Relaxed structures: amorphous SiO2/HfO2 with an oxide layer of 75% Dy and 25% Te

Each slab has the added oxide between SiO2 below and HfO2 above. Learned potentials melted, quenched and relaxed it. DFT then relaxed only its middle, for up to 12 steps.

A slab (Dy6Hf24O109Si24Te2), relaxed in r2SCAN:
165
Lattice="10.5 0 0 0 10.5 0 0 0 29" pbc="T T F"
O 0.84 8.941 5.006
O 9.098 7.178 5.248
O 5.346 7.885 5.325
O 3.725 9.862 5.269
O 8.989 4.465 5.511
O 6.382 10.398 5.46
O 1.665 0.791 5.573
O 8.192 1.866 5.666
O 2.261 3.598 5.737
O 4.191 5.452 5.702
O 6.791 5.821 5.726
Si 2.143 9.735 5.71
Si 9.937 8.491 5.785
Si 5.168 9.394 5.893
O 8.937 9.77 5.875
Si 8.383 5.905 5.995
Si 5.375 6.476 6.124
Si 7.77 0.373 6.174
Si 1.586 2.216 6.335
Si 9.028 3.075 6.362
O 0.037 2.566 6.541
Si 2.922 4.879 6.529
O 1.899 6.135 6.768
O 2.336 8.826 7.071
O 10.449 7.977 7.24
Si 1.474 7.513 7.548
O 5.347 9.317 7.521
O 8.534 5.994 7.62
O 2.355 1.893 7.721
O 5.153 6.781 7.721
O 7.542 0.557 7.769
O 8.458 3.424 7.861
O 3.437 4.273 7.96
Si 5.214 8.133 8.636
Si 8.52 4.809 8.731
Si 2.932 2.97 8.775
O 1.672 7.376 9.124
Si 7.943 0.754 9.384
O 3.892 8.693 9.443
O 4.064 2.25 9.608
O 1.606 3.379 9.607
O 7.163 4.757 9.633
O 9.55 0.461 9.656
O 9.851 4.786 9.685
O 6.178 7.744 9.837
O 7.554 2.219 10.004
Si 2.426 8.498 10.013
O 1.495 9.805 10.089
O 7.127 10.304 10.42
Si 0.687 4.348 10.486
Si 7.001 3.546 10.734
Si 0.087 10.328 10.756
O 1.581 5.605 10.905
Si 4.348 2.178 11.199
O 5.498 3.338 11.359
O 4.927 0.731 11.538
O 2.768 7.808 11.488
O 9.901 9.058 11.469
O 0.6 0.942 11.826
Dy 5.402 7.356 11.751
Si 6.353 0.002 11.853
O 0.481 3.562 11.915
O 8.514 6.803 11.884
O 2.926 2.388 11.951
O 7.922 4.066 11.954
Si 1.904 6.565 12.152
Si 1.359 2.239 12.424
Si 9.565 7.882 12.552
O 6.04 9.111 12.556
Si 7.915 5.512 12.738
O 0.487 7.04 12.773
O 7.196 0.977 12.88
O 6.36 5.896 13.069
O 2.753 5.861 13.297
O 8.943 5.279 13.946
O 9.085 8.486 13.932
O 1.339 2.423 14.012
O 4.934 1.983 14.314
Dy 0.902 4.64 14.398
Te 6.748 1.884 14.562
Te 2.3 8.712 14.784
Dy 4.419 5.615 15.215
O 3.873 7.79 15.19
O 2.767 4.217 15.502
Dy 3.105 2.045 15.578
O 2.443 10.408 15.57
O 6.755 0.342 15.667
O 1.117 7.672 15.826
Dy 8.125 9.004 15.783
O 6.156 4.24 15.879
Dy 8.113 5.444 15.953
O 6.796 7.304 15.979
O 10.242 4.334 16.115
O 4.564 2.112 17.424
O 4.508 5.818 17.437
O 9.354 6.573 17.377
O 9.782 9.404 17.44
O 1.913 2.135 17.562
O 9.905 2.081 17.715
O 7.112 2.231 17.719
O 4.706 9.243 17.675
Hf 0.615 3.825 17.825
O 1.59 5.716 17.835
O 7.17 9.271 17.778
Hf 5.868 3.905 17.933
Hf 5.87 7.497 17.908
Hf 0.627 7.553 17.898
O 1.821 9.266 17.921
Hf 5.869 0.465 17.989
O 7.037 5.616 17.97
Hf 0.578 0.448 18.127
O 9.604 4.168 19.108
Hf 3.26 2.221 19.205
Hf 8.485 2.27 19.212
Hf 3.178 5.739 19.154
Hf 3.333 9.186 19.235
O 4.36 3.975 19.291
Hf 8.565 5.932 19.25
Hf 8.565 9.261 19.267
O 4.436 0.52 19.447
O 4.415 7.409 19.404
O 9.698 0.438 19.584
O 7.146 0.512 19.64
O 1.871 3.871 19.625
O 7.149 7.543 19.63
O 9.773 7.624 19.553
O 1.895 0.583 19.691
O 7.117 3.853 19.699
O 1.928 7.458 19.656
O 3.049 2.232 21.341
O 8.297 2.244 21.333
O 3.05 5.738 21.34
O 8.3 5.73 21.332
O 3.047 9.235 21.34
O 8.295 9.231 21.332
O 0.523 2.237 21.527
O 5.771 2.237 21.527
O 0.526 5.738 21.532
O 5.774 5.735 21.525
O 0.521 9.237 21.527
O 5.769 9.237 21.528
Hf 1.64 0.486 21.823
Hf 6.886 0.486 21.816
Hf 1.643 3.986 21.823
Hf 6.894 3.986 21.818
Hf 1.642 7.487 21.825
Hf 6.889 7.486 21.815
Hf 4.308 2.234 22.923
Hf 9.555 2.236 22.917
Hf 4.311 5.734 22.921
Hf 9.555 5.734 22.919
Hf 4.305 9.234 22.924
Hf 9.553 9.234 22.916
O 0.204 0.486 23.345
O 3.014 0.485 23.295
O 5.457 0.486 23.348
O 8.264 0.487 23.281
O 0.208 3.984 23.347
O 3.019 3.987 23.293
O 5.461 3.985 23.346
O 8.266 3.988 23.294
O 0.205 7.487 23.348
O 3.017 7.487 23.296
O 5.459 7.484 23.344
O 8.265 7.483 23.285

A slab (Dy6Hf24O109Si24Te2), relaxed in r2SCAN:
165
Lattice="10.5 0 0 0 10.5 0 0 0 29" pbc="T T F"
O 9.739 0.756 5.023
O 1.187 9.284 5.153
O 8.738 3.546 5.45
O 8.251 6.157 5.434
O 9.006 8.667 5.351
Si 10.173 9.781 5.609
O 2.245 6.961 5.81
O 3.973 8.956 5.752
O 6.047 0.08 5.868
Si 9.345 2.083 5.934
O 5.645 2.652 5.959
O 3.972 4.904 5.959
O 6.487 8.022 6.021
Si 2.411 8.58 6.024
Si 8.047 7.609 6.148
Si 8.325 4.835 6.371
Si 5.438 9.182 6.427
O 3.032 2.526 6.477
O 0.265 2.458 6.6
Si 4.377 3.445 6.591
Si 6.451 1.424 6.672
Si 2.793 5.747 6.738
O 8.058 1.578 6.794
Si 1.647 2.975 7.232
O 1.712 4.614 7.21
O 6.914 4.845 7.218
O 10.213 9.863 7.23
O 9.506 5.06 7.484
O 2.159 9.079 7.56
O 8.411 7.379 7.757
O 3.34 6.514 8.051
O 5.422 9.258 8.07
O 5.941 1.275 8.204
O 4.755 3.789 8.151
O 0.404 7.352 8.153
Si 0.667 8.96 8.174
Si 9.608 6.411 8.382
Si 6.05 4.673 8.599
O 1.731 2.239 8.661
O 5.696 6.217 8.965
Si 5.746 10.463 9.117
Si 4.188 6.629 9.437
O 7.128 4.13 9.682
O 0.197 9.246 9.7
O 8.88 6.302 9.884
O 7.112 10.143 9.873
O 4.436 0.077 10.048
O 3.889 8.075 10
Dy 8.601 8.792 10.176
Si 1.59 2.59 10.254
O 1.074 4.137 10.495
O 0.31 1.683 10.703
Si 7.915 5.121 10.708
O 4.053 5.664 10.758
Si 4.019 9.327 11.015
O 2.95 2.341 11.147
O 9.051 4.385 11.527
O 6.715 5.768 11.595
Si 0.179 4.565 11.824
O 2.692 9.489 11.863
Si 5.112 5.347 11.976
O 5.3 9.087 12.012
O 5.06 3.726 12.078
O 9.108 9.001 12.222
Si 10.39 1.621 12.278
Si 4.095 2.452 12.345
O 0.524 6.058 12.265
Dy 0.878 8.38 12.37
O 5.059 1.135 12.49
O 8.885 1.11 12.617
O 0.293 3.173 12.788
O 0.762 0.446 12.901
Si 5.514 10.213 13.185
O 4.814 6.114 13.356
Si 8.667 10.141 13.369
O 7.057 10.119 13.646
O 3.354 2.515 13.787
Dy 2.415 0.444 14.166
O 1.634 8.597 14.304
O 4.488 9.9 14.402
O 9.497 9.722 14.681
Te 6.462 6.116 14.763
O 5.791 4.38 15.087
O 8.959 2.502 15.202
Te 0.128 3.513 15.477
O 1.295 2.042 15.648
O 8.07 5.266 15.664
Dy 3.8 3.287 15.892
Dy 3.639 8.408 15.884
Hf 0.332 8.797 15.953
O 5.681 2.097 16.08
Hf 7.351 3.245 16.144
O 5.446 6.85 16.233
O 2.22 10.141 16.164
O 1.972 4.53 16.301
O 9.66 7.317 16.436
O 1.847 7.462 16.695
O 9.807 3.81 17.266
Hf 9 5.873 17.544
O 0.095 10.09 17.525
O 4.247 9.595 17.636
Dy 5.708 0.789 17.838
O 7.686 2.049 17.79
O 4.173 4.621 17.763
O 7.072 4.557 17.819
Hf 2.166 5.818 17.772
O 3.457 1.996 17.933
O 7.531 9.996 17.88
Hf 1.982 0.523 17.974
Hf 5.65 6.119 18.357
O 7.616 7.066 18.364
Hf 9.189 0.727 18.459
O 0.34 5.734 18.494
O 3.684 7.01 18.501
O 0.678 1.875 18.621
Hf 4.008 3.415 19.399
Hf 0.134 3.69 19.388
Hf 7.338 8.785 19.45
O 5.647 2.254 19.497
Hf 7.387 3.338 19.491
Hf 4.029 8.77 19.466
O 2.142 4.365 19.691
O 2.391 10.059 19.688
O 9.077 2.268 19.837
O 8.916 4.805 19.817
O 5.682 7.548 19.763
O 5.572 4.786 19.93
O 5.65 10.027 19.875
O 8.983 9.959 19.95
O 0.327 3.583 21.56
O 3.852 3.584 21.562
O 7.34 3.581 21.566
O 0.342 8.834 21.558
O 3.862 8.836 21.555
O 7.352 8.833 21.56
O 3.847 0.863 21.749
O 0.343 0.862 21.751
O 7.346 0.863 21.758
O 0.344 6.109 21.758
O 3.85 6.111 21.759
O 7.346 6.112 21.764
Hf 2.095 5.003 22.043
Hf 9.092 4.997 22.049
Hf 5.598 10.248 22.039
Hf 9.094 10.248 22.041
Hf 2.096 10.252 22.035
Hf 5.597 4.998 22.051
Hf 0.339 2.335 23.143
Hf 3.844 2.334 23.144
Hf 0.348 7.587 23.144
Hf 3.853 7.589 23.143
Hf 7.342 2.335 23.151
Hf 7.35 7.588 23.15
O 2.086 3.633 23.51
O 5.591 3.631 23.528
O 9.085 3.632 23.526
O 2.103 8.887 23.507
O 5.603 8.885 23.518
O 9.098 8.884 23.521
O 2.093 1.194 23.561
O 5.589 1.188 23.566
O 9.094 1.189 23.569
O 2.099 6.447 23.567
O 5.597 6.443 23.575
O 9.101 6.441 23.573

A slab (Dy6Hf24O109Si24Te2), relaxed in r2SCAN:
165
Lattice="10.5 0 0 0 10.5 0 0 0 29" pbc="T T F"
O 0.157 7.94 5.124
O 8.508 2.124 5.156
O 2.84 7.321 5.207
O 8 7.351 5.167
O 0.565 1.267 5.311
O 2.162 9.77 5.321
O 5.884 2.443 5.396
O 5.411 6.386 5.371
O 3.276 1.653 5.527
O 7.429 4.682 5.525
O 9.048 9.944 5.522
Si 1.643 8.293 5.704
Si 9.534 1 5.789
Si 7.337 3.072 5.83
Si 6.974 6.236 5.843
Si 9.2 8.319 5.773
Si 1.981 0.748 5.936
Si 3.934 6.487 6.066
Si 4.66 1.943 6.346
O 3.195 5.057 6.291
O 4.979 0.571 7.161
O 1.437 8.235 7.301
O 9.583 1.3 7.393
O 7.467 2.858 7.438
O 4.41 3.12 7.435
O 7.012 6.582 7.444
O 9.196 7.953 7.376
O 4.149 7.168 7.507
O 1.915 0.639 7.582
Si 3.121 4.091 7.579
O 1.792 3.168 7.711
O 7.395 0.229 8.008
Si 8.22 1.629 8.196
Si 5.835 0.018 8.414
Si 8.152 7.243 8.404
O 5.514 8.975 8.507
Si 1.863 1.843 8.673
Si 4.373 7.92 8.902
Si 1.408 8.258 8.911
O 3.287 4.749 9.088
O 8.56 5.936 9.277
O 0.262 9.336 9.327
O 2.955 8.572 9.369
O 8.118 8.463 9.501
O 3.149 2.189 9.649
O 8.341 2.156 9.677
O 0.968 6.903 9.733
O 0.738 1.613 9.838
O 5.587 0.682 9.864
O 5.09 7.147 10.147
Si 9.433 9.113 10.248
Si 3.098 3.699 10.345
Si 8.318 5.523 10.838
O 9.031 10.488 10.931
O 1.561 3.779 10.96
Si 8.504 1.498 11.117
O 7.499 4.226 11.246
Si 0.826 2.354 11.317
Si 0.329 6.825 11.254
Si 5.844 0.311 11.421
O 9.874 8.133 11.441
O 9.821 5.566 11.473
O 7.339 6.702 11.492
Si 5.981 7.59 11.455
O 4.125 3.812 11.57
O 6.224 9.2 11.587
O 9.741 2.286 11.833
O 7.108 1.262 11.917
O 4.613 0.496 12.39
O 1.458 6.926 12.372
Dy 5.849 4.733 12.526
O 1.538 1.767 12.648
O 5.222 7.087 12.788
Dy 3.693 2.269 13.549
O 5.674 3.103 13.823
O 2.477 8.986 13.772
Si 1.621 7.605 13.866
Dy 4.604 9.004 13.913
Dy 10.183 1.408 14.13
O 8.578 2.908 14.16
O 2.599 6.494 14.576
O 0.218 7.805 14.634
O 8.383 0.092 14.695
O 4.412 0.747 14.963
Dy 6.667 1.625 15.056
O 3.195 3.872 15.111
O 0.521 10.464 15.45
Te 9.09 4.048 15.642
Hf 9.431 9.099 15.608
O 0.12 2.859 15.805
Te 2.111 5.17 15.907
O 4.188 8.555 15.901
O 8.009 7.751 15.957
Dy 2.607 10.204 15.99
O 7.554 3.182 16.351
O 3.021 6.167 17.252
O 2.387 1.334 17.564
O 5.859 1.452 17.644
O 9.208 9.306 17.611
O 2.293 3.861 17.746
O 9.521 4.175 17.693
O 5.869 6.7 17.721
O 2.449 9.081 17.798
O 5.888 9.234 17.781
O 9.26 1.573 17.937
Hf 4.192 7.913 17.863
Hf 7.485 7.989 17.869
O 5.713 3.905 18.048
Hf 0.589 2.542 18.059
Hf 4.083 2.579 18.201
Hf 7.496 2.602 18.348
O 0.704 6.318 19.14
O 7.915 6.398 19.09
Hf 2.422 5.305 19.307
Hf 5.92 5.406 19.286
Hf 9.394 10.437 19.328
Hf 5.828 10.487 19.34
Hf 9.573 5.305 19.407
Hf 2.269 10.324 19.351
O 0.668 1.133 19.457
O 4.079 1.122 19.526
O 4.091 6.413 19.502
O 7.521 1.104 19.675
O 4.151 9.09 19.74
O 7.629 9.088 19.741
O 0.588 3.775 19.756
O 3.925 3.801 19.802
O 7.657 3.956 19.811
O 0.562 9.214 19.847
O 2.357 5.012 21.447
O 5.854 5.018 21.445
O 9.356 5.012 21.442
O 2.358 10.26 21.446
O 5.856 10.267 21.443
O 9.352 10.263 21.444
O 2.355 2.483 21.639
O 5.855 2.49 21.637
O 9.356 2.486 21.639
O 2.355 7.733 21.64
O 5.855 7.74 21.644
O 9.355 7.735 21.634
Hf 0.606 3.6 21.928
Hf 4.104 3.603 21.928
Hf 7.606 3.604 21.926
Hf 0.606 8.849 21.926
Hf 4.104 8.852 21.93
Hf 7.606 8.854 21.927
Hf 2.355 1.013 23.03
Hf 5.855 1.017 23.027
Hf 9.354 1.015 23.029
Hf 2.354 6.263 23.032
Hf 5.854 6.267 23.032
Hf 9.355 6.266 23.026
O 0.605 4.97 23.4
O 4.106 4.971 23.403
O 7.605 4.972 23.4
O 0.604 10.219 23.397
O 4.106 10.221 23.404
O 7.605 10.222 23.401
O 0.605 2.161 23.458
O 4.104 2.163 23.454
O 7.604 2.164 23.452
O 0.602 7.412 23.455
O 4.103 7.413 23.459
O 7.608 7.414 23.453

A slab (Dy6Hf24O109Si24Te2), relaxed in r2SCAN:
165
Lattice="10.5 0 0 0 10.5 0 0 0 29" pbc="T T F"
O 2.934 7.616 5.019
O 2.021 5.082 5.173
O 2.283 10.496 5.387
O 10.009 3.853 5.538
O 4.697 5.555 5.577
Si 3.159 6.142 5.703
O 1.854 2.555 5.793
O 7.084 4.106 5.794
Si 2.674 8.983 5.901
Si 1.091 3.98 5.971
O 6.705 0.15 6.152
O 9.384 10.019 6.348
Si 2.622 1.268 6.371
O 4.266 1.364 6.359
Si 8.585 3.684 6.384
Si 6.032 5.204 6.467
O 4.204 9.258 6.479
O 8.49 2.088 6.728
O 6.965 6.523 6.721
O 1.292 8.655 6.733
Si 5.177 0.056 6.758
Si 8.154 0.487 6.879
O 9.471 7.399 6.951
Si 10.236 8.835 7.144
O 2.877 6.383 7.29
O 1.141 4.42 7.537
O 8.774 4.814 7.565
Si 8.352 6.4 7.583
O 2.164 1.002 7.931
O 5.543 4.683 7.941
O 5.476 10.496 8.321
Si 2.068 5.465 8.354
O 8.065 0.122 8.457
O 10.206 9.215 8.724
O 4.116 2.651 8.861
O 8.119 6.672 9.147
Si 4.608 4.165 9.153
Si 2.901 1.615 9.261
O 1.213 6.474 9.277
O 3.167 4.881 9.366
Si 9 9.879 9.533
Si 5.258 0.165 9.952
O 3.638 0.439 10.052
O 1.816 2.344 10.172
O 9.582 0.551 10.44
O 6.204 1.32 10.548
O 8.243 8.826 10.483
Te 7.905 2.637 10.563
O 9.829 3.24 10.621
O 5.265 4.47 10.602
Si 8.498 7.221 10.621
Si 1.067 7.263 10.7
O 5.401 9.26 10.787
O 1.376 8.8 10.854
O 10.008 6.933 11.091
Si 0.745 2.859 11.283
O 7.532 4.213 11.461
O 5.168 6.746 11.616
Si 6.305 5.407 11.709
O 7.555 6.561 11.736
O 2.03 6.507 11.839
Si 9.567 0.772 12.053
Si 5.121 8.318 12.061
O 1.371 4.002 12.154
O 0.505 1.519 12.263
O 8.263 1.716 12.251
Dy 3.475 4.561 12.321
Dy 1.829 10.044 12.574
O 3.526 0.81 12.666
O 3.585 8.43 12.685
O 9.714 9.886 12.805
O 5.75 4.838 13.132
Si 2.6 7.22 13.236
O 6.041 8.849 13.357
Te 9.895 5.478 13.726
O 3.236 3.22 14.03
O 3.314 5.994 13.953
O 1.474 7.997 14.078
O 8.884 4.106 14.445
Hf 3.722 1.248 14.482
Dy 8.709 9.491 14.619
O 1.838 0.212 14.734
O 9.307 7.069 14.666
O 5.663 1.635 14.889
Si 5.621 8.822 14.983
O 0.801 5.438 15.09
Dy 5.982 5.229 15.24
O 9.358 0.97 15.268
O 4.23 9.541 15.328
O 5.938 7.343 15.465
Hf 2.325 4 15.664
O 6.759 9.892 15.763
O 0.488 2.859 15.867
Hf 0.603 7.381 16.025
Hf 0.711 0.909 16.17
O 2.904 2.11 16.248
O 4.132 4.804 16.246
Si 6.196 0.982 16.257
Hf 8.936 3.009 16.29
O 10.054 9.127 16.33
O 7.688 4.669 16.602
O 7.404 1.798 16.901
O 4.958 0.793 17.299
O 2.124 7.647 17.354
O 10.304 6.61 17.625
Dy 3.485 9.465 17.584
O 2.141 4.04 17.779
O 1.899 0.48 17.923
O 9.847 0.817 17.956
O 9.718 3.905 17.963
O 4.846 7.976 18.134
Hf 8.882 9.536 18.118
Hf 3.564 2.333 18.2
Hf 8.474 5.591 18.231
Dy 4.032 5.835 18.156
O 8.014 7.688 18.173
O 6.312 5.849 18.606
O 4.727 3.796 18.919
O 10.384 9.127 19.303
Hf 0.772 4.064 19.38
Hf 1.155 7.405 19.366
Hf 6.318 7.782 19.36
O 7.227 9.877 19.368
Hf 0.668 0.685 19.606
O 2.386 5.759 19.634
O 4.345 1.255 19.703
O 2.099 2.349 19.7
O 2.767 8.816 19.748
O 10.248 5.781 19.944
O 7.933 4.804 20.038
O 10.125 2.331 20.124
Hf 5.985 4.397 20.425
Hf 5.956 0.532 20.669
O 4.984 6.273 20.659
O 6.794 2.449 20.821
O 7.511 7.468 21.045
O 1.927 0.25 21.285
O 5.455 8.942 21.286
O 9.938 0.225 21.408
O 1.563 4.106 21.41
O 1.781 7.366 21.424
Hf 3.139 2.114 21.547
Hf 8.745 1.971 21.699
O 4.187 3.932 21.699
Hf 3.082 5.727 21.724
Hf 8.778 5.794 21.664
O 9.824 7.584 21.662
Hf 3.37 9.151 21.733
O 9.433 3.89 21.903
O 4.366 0.575 21.971
O 7.438 0.387 22.067
Hf 8.441 9.093 22.069
O 6.869 5.306 22.444
Hf 5.995 7.17 22.523
O 4 7.317 22.785
Hf 0.746 0.323 22.997
Hf 0.57 3.939 23.104
Hf 0.684 7.477 23.123
O 1.958 2.155 23.209
O 9.954 1.974 23.391
O 1.951 5.581 23.432
O 9.974 5.764 23.444
O 2.039 9.202 23.363
O 7.271 8.297 23.474
O 10.012 9.234 23.548

A slab (Dy6Hf24O109Si24Te2), relaxed in r2SCAN:
165
Lattice="10.5 0 0 0 10.5 0 0 0 30" pbc="T T F"
O 0.076 7.246 5.448
O 2.615 6.814 5.624
O 3.907 4.44 6.029
O 7.717 6.801 5.978
O 5.443 2.107 6.115
O 1.752 9.341 6.09
O 6.523 4.466 6.166
Si 1.427 7.761 6.2
O 3.986 0.092 6.275
O 5.176 6.732 6.267
Si 9.23 7.217 6.378
Si 3.738 6.014 6.457
O 6.92 10.473 6.46
Si 5.208 3.607 6.592
O 9.103 8.836 6.563
Si 6.545 5.991 6.734
Si 5.449 0.635 6.794
Si 2.524 10.424 7.022
O 1.488 1.186 7.248
Si 8.323 10.082 7.231
O 9.348 0.839 7.433
O 9.539 5.99 7.422
O 10.342 3.313 7.462
O 1.266 7.563 7.817
Si 0.108 1.765 7.942
O 3.376 6.123 8.042
O 5.057 3.62 8.208
Si 10.142 4.735 8.242
O 5.37 0.556 8.414
O 6.45 5.825 8.384
O 2.964 9.984 8.541
O 7.96 9.428 8.658
Si 2.001 6.512 8.813
O 1.083 5.178 8.853
O 8.998 4.177 9.173
Si 5.653 4.68 9.272
Si 4.172 0.146 9.419
O 0.643 1.824 9.5
O 3.388 1.373 10.13
O 6.729 4.027 10.287
O 4.47 5.191 10.253
O 2.143 7.164 10.285
Si 8.148 9.726 10.272
Si 1.952 2.078 10.458
Si 8.255 4.489 10.52
O 4.569 9.476 10.478
O 8.378 0.85 10.563
O 2.367 3.622 10.623
O 8.445 6.065 10.722
O 9.257 8.639 10.839
O 6.937 9.426 11.267
Si 3.518 4.487 11.371
O 8.931 3.429 11.555
Si 9.185 7.197 11.624
Si 8.344 1.925 11.811
Si 5.465 9.003 11.775
O 1.438 1.564 11.897
O 0.167 6.646 11.942
Si 1.798 6.913 11.885
O 2.704 5.591 12.238
O 5.642 7.389 12.172
O 4.468 3.523 12.263
O 6.904 2.247 12.504
O 9.449 1.256 12.835
O 8.192 7.125 12.922
O 6.553 4.939 13.029
O 2.072 8.053 12.979
Si 5.854 3.415 13.122
O 4.97 9.772 13.072
Si 0.54 1.583 13.221
Si 6.647 6.58 13.196
O 0.567 2.942 14.133
O 9.875 8.961 14.081
Dy 3.079 9.711 14.053
O 1.214 0.509 14.192
Te 8.417 9.999 14.449
O 5.484 2.916 14.587
Te 9.673 4.361 14.737
O 6.466 6.98 14.749
O 0.418 5.676 14.857
O 9.097 0.957 15.442
Dy 0.703 7.773 15.365
O 2.75 8.395 15.798
O 3.32 0.504 15.875
O 8.336 5.216 16.095
Dy 0.984 1.586 16.234
O 8.11 9.159 16.158
Dy 4.311 2.384 16.344
O 10.048 3.554 16.5
Hf 7.378 7.201 16.487
O 2.417 3.396 16.681
O 0.675 9.586 16.693
Dy 8.152 2.333 16.904
O 6.182 3.151 17.208
O 9.489 7.238 17.157
O 5.862 8.19 17.32
Hf 2.778 9.639 17.41
Hf 9.428 5.27 17.942
Hf 9.56 9.717 17.907
O 9.994 1.211 17.97
O 2.011 0.876 18.082
O 0.898 5.687 18.159
O 4.535 0.161 18.331
O 7.513 0.669 18.259
O 7.309 5.952 18.264
Hf 2.392 4.311 18.443
O 4.287 5.501 18.408
Hf 6.215 9.574 18.672
O 4.042 3.016 18.765
Hf 5.908 4.261 18.807
O 8.302 3.467 18.872
O 2.943 8.153 18.946
O 8.1 8.666 19.019
O 0.348 9.34 19.329
O 1.207 3.129 19.463
Hf 0.833 1.212 19.712
Dy 0.9 7.273 19.812
Hf 4.191 6.89 19.869
Hf 4.352 1.455 19.958
Hf 7.76 1.793 20.013
O 9.4 6.101 20.023
Hf 7.549 7.029 20.023
O 5.783 8.196 20.085
O 6.025 2.871 20.235
O 2.55 5.786 20.425
O 6.109 0.395 20.451
O 2.618 0.575 20.538
O 9.438 0.785 20.514
O 6.004 5.668 20.468
O 0.769 1.695 22.118
O 4.26 1.695 22.117
O 7.766 1.69 22.115
O 0.773 6.942 22.099
O 4.256 6.943 22.1
O 7.766 6.937 22.096
O 0.768 4.413 22.31
O 4.268 4.414 22.311
O 7.767 4.408 22.301
O 0.771 9.667 22.3
O 4.266 9.667 22.3
O 7.768 9.663 22.294
Hf 2.518 0.286 22.598
Hf 6.018 0.281 22.593
Hf 9.519 0.28 22.593
Hf 2.517 5.53 22.589
Hf 6.018 5.525 22.584
Hf 9.518 5.524 22.584
Hf 0.768 2.943 23.705
Hf 4.268 2.944 23.704
Hf 7.768 2.941 23.701
Hf 0.77 8.19 23.685
Hf 4.266 8.192 23.686
Hf 7.768 8.189 23.68
O 2.517 1.648 24.08
O 6.018 1.645 24.07
O 9.518 1.643 24.073
O 2.518 4.093 24.123
O 6.021 4.09 24.123
O 9.514 4.088 24.122
O 2.516 6.898 24.064
O 6.016 6.896 24.051
O 9.519 6.893 24.052
O 2.518 9.34 24.117
O 6.02 9.336 24.112
O 9.517 9.334 24.11
